Relaxed surfaces of La4Ge3Sb (Cmmm)

Miller indices refer to the conventional cell with roughly a = 8.9 Å, b = 12.7 Å, c = 4.5 Å. A slab's termination, or an adsorbate's site, needn't be the most stable one. Unless it was free, the lattice is the bulk crystal's, which may come from another functional.

A (010) slab (6 Ge, 8 La and 2 Sb atoms), relaxed in r2SCAN with the first 8 atoms held:
16
Lattice="4.4522 0 0 0 9.0392 0 0 0 25.1748" pbc="T T F"
Sb 2.226 0 11.03
La 0 2.333 11.03
Ge 2.226 4.52 11.03
La 0 6.707 11.03
La 2.226 4.52 14.145
La 2.226 0 14.241
Ge 0 2.26 14.193
Ge 0 6.779 14.193
La 2.226 0 7.842
La 2.226 4.52 7.916
Ge 0 2.25 7.962
Ge 0 6.79 7.962
Ge 2.226 0 17.275
La 0 2.19 17.311
La 0 6.849 17.311
Sb 2.226 4.52 17.45

A (130) slab (9 Ge, 12 La and 3 Sb atoms), relaxed in r2SCAN with the first 8 atoms held:
24
Lattice="4.4522 0 0 0 14.9613 0 0 0 26.1788" pbc="T T F"
Ge 0 3.385 11.641
Ge 2.226 10.865 11.641
La 2.226 1.357 12.64
La 0 8.883 12.566
Sb 2.226 6.769 13.552
Ge 0 14.25 13.552
La 0 4.656 14.538
La 2.226 12.182 14.463
Ge 2.226 5.511 7.742
La 0 2.704 8.797
Ge 0 6.338 8.938
La 2.226 8.613 9.018
Sb 2.226 0.476 9.347
Ge 0 10.506 10.006
La 0 13.434 10.613
La 2.226 5.168 10.921
Ge 0 10.193 15.459
Ge 2.226 2.694 15.611
La 0 0.686 16.234
La 2.226 8.156 16.359
Ge 0 6.209 17.351
Sb 2.226 13.622 17.638
La 2.226 4.389 18.013
La 0 11.545 18.001

A (110) slab (12 Ge, 16 La and 4 Sb atoms), relaxed in r2SCAN with the first 12 atoms held:
32
Lattice="7.7734 0 0 0 8.9044 0 0 0 30.3487" pbc="T T F"
La 3.874 0 13.277
La 7.679 2.226 13.308
La 3.874 4.452 13.277
La 7.679 6.678 13.308
Ge 6.405 0 15.174
Sb 2.518 2.226 15.174
Ge 6.405 4.452 15.174
Sb 2.518 6.678 15.174
La 5.13 2.226 17.041
La 5.13 6.678 17.041
La 1.162 0 17.072
La 1.162 4.452 17.072
Sb 7.767 1.715 7.658
La 6.731 4.113 9.447
La 2.385 1.972 9.643
La 2.343 6.904 9.76
La 6.454 0.033 9.864
Ge 3.88 4.418 10.211
Ge 5.108 6.492 11.055
Ge 1.433 4.457 11.249
Ge 5.074 2.325 11.291
Ge 1.18 8.873 11.537
Ge 3.855 4.421 18.812
Ge 3.603 0.005 19.1
Ge 7.735 6.777 19.058
Ge 7.702 2.04 19.294
Ge 1.156 8.87 20.138
La 6.355 4.486 20.484
La 2.693 2.452 20.589
La 2.65 6.424 20.705
La 6.078 8.565 20.902
Sb 5.042 6.167 22.691
